Relaxed point defects in CsPaTeO6 (Imma)

Each is one defect in a periodic cell, named by the atoms that it adds and removes. Nearby atoms may have rearranged, and its site needn't be the most stable one. Unless it was free, the lattice is the bulk crystal's, which may come from another functional.

One O vacancy (Cs8O47Pa8Te8), relaxed in r2SCAN:
71
Lattice="-7.3905 7.9316 0 7.3905 7.9316 0 0 15.8631 -10.9363" pbc="T T T"
Pa -0.023 15.858 -10.894
Pa 0.026 19.865 -10.914
Pa -0.002 27.767 -10.893
O -0.021 21.858 -10.145
O 0.042 29.827 -10.058
Cs -3.546 21.646 -9.6
Cs 3.635 21.789 -9.635
O -1.55 19.225 -9.536
O 1.515 19.376 -9.54
O -1.472 24.38 -9.519
O 1.545 24.42 -9.548
O -1.484 27.112 -9.492
O 1.52 27.125 -9.495
O -1.323 16.536 -9.335
O 3.719 17.721 -8.843
O -3.675 17.807 -8.839
Te 1.766 17.812 -8.223
Te -1.857 25.718 -8.207
Te 1.85 25.74 -8.209
Te -1.852 17.954 -8.137
O 0.003 25.702 -7.587
O -0.09 18.18 -7.421
O 2.271 19.152 -6.961
O -2.352 19.358 -6.952
O -5.187 16.435 -6.93
O 5.209 16.432 -6.894
O -5.26 19.154 -6.886
O 5.244 19.16 -6.897
O -2.18 16.61 -6.812
O 2.06 16.465 -6.734
Cs 0.003 21.69 -6.749
Cs -0.027 13.816 -6.558
O -3.613 13.882 -6.27
O 3.543 13.869 -6.234
Pa -3.656 11.89 -5.489
Pa -3.688 15.87 -5.458
Pa 3.645 15.872 -5.465
Pa 3.597 11.908 -5.426
O -3.778 17.848 -4.645
O 3.734 17.876 -4.649
Cs -0.036 9.757 -4.296
Cs 0.024 17.843 -4.234
O -5.188 12.515 -4.064
O -5.216 15.217 -4.066
O 5.168 15.197 -4.057
O 2.114 12.547 -3.962
O 5.16 12.491 -4.011
O -2.158 12.554 -4.005
O -2.195 15.283 -3.972
O 2.2 15.288 -3.919
O -0.011 5.922 -3.409
O -0.001 13.984 -3.273
Te -5.553 13.864 -2.765
Te -1.861 13.91 -2.693
Te 1.855 13.915 -2.66
Te 5.537 13.863 -2.744
O -3.709 13.876 -2.089
O 3.702 13.849 -2.046
O 1.507 4.579 -1.469
O -1.5 7.314 -1.48
O 1.495 7.301 -1.481
O -1.481 4.587 -1.43
Cs -3.617 10.025 -1.391
O -1.509 12.575 -1.37
O 1.499 12.564 -1.355
O -1.544 15.268 -1.356
Cs 3.648 9.963 -1.297
O 1.541 15.257 -1.311
O -0.004 9.951 -0.814
O 0.082 1.903 -0.707
Pa 0.006 7.949 -0.037
